Relaxed structures from a DFT study of an extra H atom in amorphous Pd80Si20

They can include metastable forms, forms that only their symmetry keeps from distorting, and reference structures, such as a clean host or a free molecule. Many lattices were held, and may come from another functional. Learned potentials proposed many of the starting structures, and made any amorphous part.

A cell of the glass with one added H atom (1 H, 80 Pd and 20 Si atoms), relaxed in r2SCAN:
101
Lattice="11.282 0.0708 -0.0939 0.0729 11.5039 -0.1006 -0.0961 -0.1027 11.3767" pbc="T T T"
Pd 8.114 10.87 -0.12
Pd 6.312 1.591 0.268
Pd 0.994 1.819 0.264
Pd 4.862 5.221 0.369
Pd 2.524 6.871 0.49
Si 8.957 4.636 0.676
Pd 7.34 6.462 0.837
Pd 3.168 9.567 0.763
Pd 3.738 0.803 0.956
Pd 8.969 2.203 1.048
Pd 10.076 6.688 0.991
Pd 10.476 11.303 1.04
Si 1.637 11.369 1.293
Si 4.667 3.05 1.45
Pd 5.833 8.729 1.358
Si 6.271 11.025 1.433
Pd 11.068 3.944 1.52
Pd 2.518 4.093 1.452
Pd 0.554 8.819 1.518
Pd 8.627 8.896 1.805
Pd 6.875 3.983 1.985
Pd 4.448 6.665 2.547
Pd 0.998 6.212 2.649
Pd 8.183 0.252 2.725
Si 2.606 8.076 2.7
Pd 5.696 1.504 2.933
Pd 4.598 10.608 3.044
Si 10.266 7.632 3.138
Pd 0.346 1.182 3.228
Pd 9.13 5.221 3.211
Pd 2.949 1.959 3.276
Si 9.959 2.879 3.359
Pd 7.009 7.002 3.411
Pd 2.014 10.443 3.398
Pd 10.368 10.173 3.542
Pd 4.63 4.148 3.658
Pd 7.037 9.747 3.9
Pd 1.017 3.87 4.058
Pd 7.759 2.719 4.155
Pd 0.943 8.253 4.499
Pd 3.981 8.528 4.59
Pd 2.689 5.985 4.781
Si 7.079 0.459 4.922
Si 5.137 6.37 4.854
Pd 8.993 8.128 5.035
Pd 9.667 0.959 5.116
Pd 10.956 6.137 5.179
Si 0.647 11.296 5.234
Si 2.953 3.123 5.348
Pd 7.152 5.027 5.343
Pd 2.859 0.452 5.578
Pd 5.245 2.016 5.584
Pd 9.82 3.785 5.637
Pd 5.279 10.69 5.789
Pd 6.441 8.01 5.915
Pd 0.799 2.148 6.119
Pd 10.538 9.971 6.298
Pd 4.583 4.571 6.35
Si 8.794 6.218 6.506
Pd 2.229 9.418 6.503
Pd 7.895 10.449 6.617
Si 1.445 7.082 6.682
Pd 7.68 1.756 6.788
Pd 3.917 7.18 7.04
Pd 1.784 4.628 7.055
Pd 3.41 2.272 7.619
Si 3.635 10.992 7.637
Si 10.966 3.75 7.809
Pd 6.57 6.222 7.824
Pd 1.023 -0.037 7.908
Pd 10.144 1.61 7.904
Pd 8.518 4.196 7.931
Pd 10.731 6.069 7.937
Pd 8.714 8.139 7.922
Pd 5.441 9.218 8.105
Pd 5.992 3.232 8.212
Pd 5.529 0.58 8.431
Pd 0.266 8.57 8.401
Pd 9.677 10.653 8.837
Pd 4.285 5.123 8.959
Pd 2.116 6.658 9.032
Si 7.281 10.455 8.955
Pd 2.86 9.306 9.191
Pd 1.411 2.938 9.306
Pd 7.962 1.37 9.518
H 6.222 2.131 9.556
Pd 2.9 0.478 9.772
Pd 8.78 6.09 9.909
Si 6.27 6.054 10.084
Pd 10.001 3.292 10.168
Pd 7.147 8.352 10.245
Pd 4.532 7.591 10.342
Pd 4.029 2.789 10.434
Si 10.189 0.916 10.462
Si 2.556 4.665 10.531
Pd 0.793 10.465 10.506
Pd 7.157 3.884 10.56
Si 0.745 7.871 10.616
Pd 9.829 8.636 10.627
Pd 5.254 10.424 10.608
Pd 0.308 5.349 10.652

A cell of the glass after its guest was taken out (80 Pd and 20 Si atoms), relaxed in r2SCAN:
100
Lattice="11.282 0.0708 -0.0939 0.0729 11.5039 -0.1006 -0.0961 -0.1027 11.3767" pbc="T T T"
Pd 8.123 10.884 -0.125
Pd 6.299 1.574 0.227
Pd 0.982 1.815 0.258
Pd 4.856 5.223 0.364
Pd 2.531 6.868 0.49
Si 8.944 4.636 0.669
Pd 7.338 6.466 0.834
Pd 3.167 9.569 0.764
Pd 3.732 0.813 0.946
Pd 8.945 2.202 1.041
Pd 10.081 6.68 0.992
Pd 10.479 11.32 1.052
Pd 5.842 8.739 1.35
Si 1.637 11.374 1.298
Si 4.68 3.046 1.416
Pd 2.516 4.081 1.449
Si 6.272 11.038 1.426
Pd 11.058 3.936 1.522
Pd 0.552 8.819 1.519
Pd 8.633 8.898 1.804
Pd 6.876 3.981 1.983
Pd 4.453 6.671 2.543
Pd 8.185 0.246 2.732
Pd 1.006 6.21 2.652
Si 2.607 8.079 2.702
Pd 5.696 1.51 2.922
Pd 4.6 10.61 3.037
Si 10.268 7.629 3.139
Pd 0.35 1.184 3.248
Pd 9.131 5.215 3.213
Pd 2.95 1.95 3.273
Si 9.953 2.871 3.363
Pd 7.01 7.004 3.411
Pd 2.015 10.44 3.402
Pd 10.375 10.169 3.547
Pd 4.624 4.148 3.642
Pd 7.035 9.742 3.902
Pd 1.018 3.868 4.062
Pd 7.757 2.709 4.158
Pd 0.948 8.248 4.505
Pd 3.986 8.527 4.59
Pd 2.695 5.98 4.79
Si 7.076 0.453 4.926
Si 5.136 6.368 4.854
Pd 8.992 8.125 5.038
Pd 9.663 0.952 5.128
Pd 10.954 6.135 5.182
Si 0.648 11.289 5.245
Si 2.958 3.131 5.342
Pd 7.161 5.024 5.333
Pd 2.857 0.458 5.578
Pd 5.253 2.02 5.58
Pd 9.819 3.778 5.645
Pd 5.269 10.691 5.78
Pd 6.44 8.01 5.918
Pd 0.804 2.149 6.133
Pd 4.597 4.567 6.35
Pd 10.528 9.973 6.307
Si 8.795 6.207 6.508
Pd 2.236 9.423 6.505
Pd 7.88 10.444 6.632
Si 1.448 7.084 6.685
Pd 7.667 1.747 6.807
Pd 3.921 7.182 7.046
Pd 1.787 4.63 7.061
Pd 3.426 2.284 7.616
Si 3.648 11.002 7.637
Si 10.97 3.746 7.815
Pd 6.574 6.207 7.814
Pd 1.02 -0.037 7.915
Pd 10.135 1.607 7.91
Pd 8.508 4.177 7.941
Pd 10.73 6.064 7.942
Pd 8.712 8.132 7.915
Pd 5.441 9.23 8.102
Pd 5.998 3.222 8.228
Pd 5.528 0.613 8.438
Pd 0.265 8.567 8.404
Pd 9.667 10.651 8.844
Pd 4.288 5.12 8.952
Pd 2.12 6.659 9.036
Si 7.261 10.503 8.97
Pd 2.857 9.313 9.19
Pd 1.422 2.926 9.303
Pd 7.948 1.412 9.527
Pd 2.908 0.488 9.764
Pd 8.776 6.08 9.911
Si 6.275 6.057 10.077
Pd 9.995 3.295 10.167
Pd 7.152 8.361 10.234
Pd 4.536 7.595 10.332
Pd 4.086 2.784 10.391
Si 10.152 0.917 10.467
Si 2.569 4.647 10.532
Pd 0.787 10.464 10.511
Pd 7.127 3.877 10.56
Si 0.742 7.863 10.621
Pd 9.828 8.634 10.628
Pd 5.251 10.434 10.599
Pd 0.322 5.337 10.658

A cell of the glass with one added H atom (1 H, 80 Pd and 20 Si atoms), relaxed in r2SCAN:
101
Lattice="11.2202 -0.0271 -0.0325 -0.0294 11.6927 -0.1431 -0.0322 -0.1405 11.2496" pbc="T T T"
Pd 5 7.345 -0.034
Pd 0.857 8.55 -0.001
Pd 11.011 11.068 -0.046
Pd 3.948 0.239 0.243
Pd 6.716 1.07 0.192
Pd 2.477 3.253 0.248
Si 6.764 3.449 0.281
Pd 7.131 5.809 0.485
Pd 4.705 4.664 0.644
Pd 2.538 6.247 0.591
Si 2.039 10.642 0.601
Pd 5.581 9.836 0.808
Si 11.035 2.475 0.916
Pd 0.443 4.725 1.307
H 9.333 10.821 1.27
Pd 9.599 6.444 1.397
Pd 3.187 8.746 1.618
Pd 9.964 9.221 1.632
Pd 1.578 1.188 1.843
Pd 7.417 8.052 1.856
Pd 4.502 2.214 1.978
Si 5.678 0.126 2.15
Pd 10.037 0.76 2.274
Pd 9.384 3.558 2.493
Pd 0.816 7.347 2.518
Pd 6.409 4.112 2.561
Pd 7.748 10.67 2.563
Pd 4.932 6.622 2.658
Pd 3.015 4.432 2.846
Pd 1.132 10.16 2.788
Pd 7.456 1.673 2.922
Pd 3.465 11.463 3.065
Si 10.612 5.539 3.33
Pd 5.287 9.301 3.41
Pd 0.638 3.403 3.729
Si 2.895 2.092 3.801
Pd 8.173 5.63 3.756
Pd 9.578 7.837 3.908
Si 6.767 7.561 4.062
Pd 10.15 10.544 4.143
Pd 2.828 8.278 4.345
Pd 5.87 0.113 4.542
Si 3.521 5.997 4.469
Pd 0.965 0.902 4.631
Pd 5.173 2.746 4.624
Si 7.592 3.443 4.649
Si 0.467 8.514 4.696
Si 8.247 0.102 4.802
Pd 9.611 2.026 4.847
Pd 1.195 5.99 4.927
Pd 5.721 5.374 5.084
Pd 7.577 9.6 5.257
Si 3.994 10.255 5.282
Pd 10.06 4.711 5.576
Pd 2.686 3.596 5.703
Pd 1.512 10.352 5.78
Pd 3.573 0.866 5.949
Pd 5.223 8.078 5.884
Si 0.423 2.963 6.142
Pd 7.79 7.004 6.166
Pd 7.265 1.667 6.394
Pd 10.015 8.881 6.377
Pd 9.736 11.576 6.618
Pd 3.467 6.038 6.84
Pd 7.737 4.354 6.9
Pd 1.212 7.793 6.929
Pd 5.741 10.858 6.902
Pd 5.118 3.363 7.295
Pd 1.087 1.055 7.409
Si 5.842 5.836 7.397
Pd 3.421 9.39 7.448
Pd 0.853 4.888 7.628
Pd 9.822 2.49 7.701
Pd 9.882 6.572 7.774
Pd 7.528 8.941 8.043
Si 5.736 1.241 8.279
Pd 2.681 2.963 8.442
Pd 3.637 0.25 8.645
Pd 5.135 7.762 8.603
Pd 7.865 0.204 8.739
Pd 9.792 9.936 8.849
Pd 1.227 10.185 8.771
Si 9.395 4.537 8.853
Si 10.707 0.437 9.023
Si 0.076 8.074 9.006
Pd 7.44 6.131 9.09
Pd 7.359 2.939 9.242
Pd 2.357 7.055 9.245
Pd 4.478 5.141 9.335
Pd 5.705 10.459 9.514
Si 2.113 4.77 9.841
Pd 0.151 3.166 9.879
Pd 4.792 2.42 10.14
Pd 1.568 0.889 10.227
Pd 11.129 5.865 10.178
Pd 3.361 9.347 10.246
Si 6.846 8.373 10.299
Pd 9.181 7.817 10.463
Pd 9.351 1.336 10.749
Pd 8.125 10.336 11.02
Pd 9.078 4.024 11.132

A cell of the glass after its guest was taken out (80 Pd and 20 Si atoms), relaxed in r2SCAN:
100
Lattice="11.2202 -0.0271 -0.0325 -0.0294 11.6927 -0.1431 -0.0322 -0.1405 11.2496" pbc="T T T"
Pd 5.021 7.349 -0.049
Pd 0.844 8.549 0.003
Pd 10.982 11.045 -0.043
Pd 3.948 0.238 0.25
Pd 6.722 1.051 0.206
Pd 2.487 3.248 0.254
Si 6.776 3.433 0.293
Pd 7.137 5.796 0.521
Pd 4.712 4.66 0.645
Pd 2.55 6.252 0.596
Si 2.02 10.653 0.555
Pd 5.587 9.843 0.799
Si 11.035 2.47 0.935
Pd 0.455 4.723 1.307
Pd 9.611 6.449 1.396
Pd 3.185 8.763 1.599
Pd 9.931 9.251 1.621
Pd 1.586 1.191 1.846
Pd 7.428 8.071 1.839
Pd 4.504 2.205 1.988
Si 5.682 0.117 2.164
Pd 10.048 0.746 2.264
Pd 9.391 3.563 2.493
Pd 0.812 7.361 2.526
Pd 7.765 10.678 2.548
Pd 6.4 4.102 2.575
Pd 4.953 6.63 2.645
Pd 1.108 10.18 2.734
Pd 7.47 1.669 2.922
Pd 3.044 4.45 2.873
Pd 3.457 11.454 3.077
Si 10.622 5.544 3.33
Pd 5.291 9.307 3.397
Pd 0.654 3.407 3.727
Pd 8.176 5.631 3.749
Si 2.895 2.098 3.805
Pd 9.564 7.853 3.886
Si 6.781 7.571 4.049
Pd 10.144 10.544 4.12
Pd 2.813 8.315 4.324
Pd 5.867 0.12 4.548
Si 3.547 6.053 4.475
Pd 0.96 0.901 4.631
Pd 5.163 2.74 4.64
Si 7.594 3.442 4.651
Si 0.454 8.509 4.694
Si 8.254 0.107 4.788
Pd 9.616 2.037 4.841
Pd 1.222 5.98 4.921
Pd 5.728 5.364 5.085
Pd 7.572 9.602 5.244
Si 3.997 10.255 5.273
Pd 10.069 4.726 5.574
Pd 2.676 3.579 5.722
Pd 1.473 10.349 5.782
Pd 5.197 8.057 5.856
Pd 3.55 0.85 5.95
Si 0.414 2.961 6.142
Pd 7.776 7.005 6.16
Pd 7.277 1.661 6.398
Pd 10.009 8.877 6.37
Pd 9.741 11.576 6.61
Pd 3.464 6.013 6.847
Pd 7.743 4.355 6.903
Pd 1.208 7.781 6.926
Pd 5.745 10.854 6.9
Pd 5.122 3.355 7.306
Pd 1.083 1.058 7.421
Si 5.845 5.832 7.4
Pd 3.414 9.4 7.428
Pd 0.835 4.888 7.642
Pd 9.821 2.491 7.699
Pd 9.853 6.581 7.791
Pd 7.529 8.943 8.029
Si 5.746 1.233 8.284
Pd 2.679 2.966 8.455
Pd 3.64 0.262 8.649
Pd 5.134 7.766 8.584
Pd 7.874 0.203 8.753
Pd 1.221 10.182 8.76
Si 9.4 4.534 8.858
Pd 9.788 9.936 8.853
Si 10.69 0.444 9.035
Si 0.078 8.071 9.003
Pd 7.421 6.113 9.117
Pd 7.366 2.935 9.247
Pd 2.354 7.048 9.245
Pd 4.48 5.139 9.337
Pd 5.701 10.464 9.507
Pd 0.148 3.154 9.888
Si 2.108 4.768 9.856
Pd 4.803 2.416 10.148
Pd 1.562 0.874 10.237
Pd 11.129 5.863 10.18
Pd 3.361 9.347 10.231
Si 6.856 8.395 10.28
Pd 9.186 7.814 10.464
Pd 9.345 1.319 10.786
Pd 8.136 10.306 11.047
Pd 9.08 4.022 11.135

A cell of the glass with one added H atom (1 H, 80 Pd and 20 Si atoms), relaxed in r2SCAN:
101
Lattice="11.2245 0.0656 -0.0374 0.0658 11.4512 -0.0796 -0.038 -0.0799 11.5131" pbc="T T T"
Pd 10.564 0.567 0.181
Pd 1.809 1.734 0.199
Si 10.055 4.861 0.381
Si 6.433 7.112 0.41
Pd 10.994 9.312 0.603
Pd 2.616 6.007 0.686
Si 5.546 2.132 0.767
Pd 8.458 10.529 0.796
Pd 3.672 3.442 0.938
Pd 2.884 8.894 1.109
Pd 3.905 0.344 1.394
Pd 9.363 2.813 1.356
Pd 0.858 3.978 1.379
Pd 8.474 7.814 1.436
Pd 5.818 9.301 1.373
Pd 11.08 6.698 1.498
Pd 6.35 4.187 1.653
Pd 7.205 1.237 2.114
Si 0.165 1.805 2.105
Pd 4.876 6.612 2.133
Pd 1.276 10.992 2.161
Pd 8.832 5.179 2.495
Pd 9.828 0.284 2.799
Pd 2.256 2.003 3.052
Pd 3.061 4.714 3.243
Pd 2.017 7.228 3.189
Pd 10.639 9.148 3.247
Pd 4.911 2.526 3.298
Pd 7.892 9.836 3.353
Pd 4.106 8.917 3.465
Si 3.178 11.121 3.495
Si 9.61 7.078 3.568
Pd 5.559 11.278 3.737
Si 5.508 4.933 3.83
Pd 0.178 5.064 3.849
Pd 7.039 6.936 3.867
Pd 10.089 2.792 4.052
Pd 7.392 3.558 4.101
Si 6.104 9.023 4.62
Pd 8.093 0.906 4.69
Pd 1.792 9.631 4.712
Si 9.741 10.649 4.959
Pd 0.348 0.62 5.1
Pd 4.363 6.724 5.067
Si 2.107 5.737 5.217
Pd 0.258 7.379 5.186
Pd 1.585 3.233 5.341
Pd 3.417 1.105 5.374
Pd 9.105 5.601 5.493
Pd 8.865 8.426 5.499
Pd 4.141 4.035 5.64
Pd 5.902 1.891 5.814
Si 10.713 4.007 6.034
H 1.176 10.725 6.072
Pd 4.141 9.58 6.187
Pd 6.779 10.652 6.22
Pd 6.585 5.128 6.371
Pd 8.525 2.934 6.523
Pd 6.366 7.867 6.678
Pd 11.114 9.729 6.733
Pd 2.351 7.495 6.865
Pd 9.097 0.267 7.179
Si 4.602 0.213 7.305
Pd 2.02 0.087 7.444
Pd 1.304 4.97 7.465
Pd 0.019 2.163 7.568
Si 5.455 3.31 7.609
Si 8.321 6.663 7.607
Pd 10.614 7.133 7.584
Pd 3.056 2.651 7.762
Si 4.465 7.687 8.089
Pd 8.521 9.172 8.128
Pd 9.83 4.655 8.22
Pd 4.226 5.251 8.18
Pd 6.518 1.242 8.394
Pd 5.653 9.931 8.662
Si 8.984 2.18 8.774
Pd 2.959 9.384 8.776
Pd 7.282 4.015 8.855
Pd 11.117 11.423 9
Pd 6.502 6.636 9.123
Si 1.529 1.639 9.391
Pd 0.381 8.649 9.435
Pd 2.435 6.695 9.465
Pd 3.725 0.538 9.579
Pd 8.405 0.081 9.869
Pd 4.881 2.872 9.987
Pd 9.2 7.116 9.969
Pd 2.255 3.894 10.083
Pd 10.65 2.884 10.288
Pd 0.172 5.605 10.297
Si 9.541 9.516 10.277
Pd 4.531 7.918 10.615
Pd 7.197 8.883 10.573
Pd 1.771 10.552 10.883
Pd 7.53 2.408 10.977
Pd 4.981 5.289 11.019
Si 4.146 10.15 11.018
Pd 6.025 0.027 11.169
Pd 7.813 5.211 11.295
Si 1.267 7.607 11.349
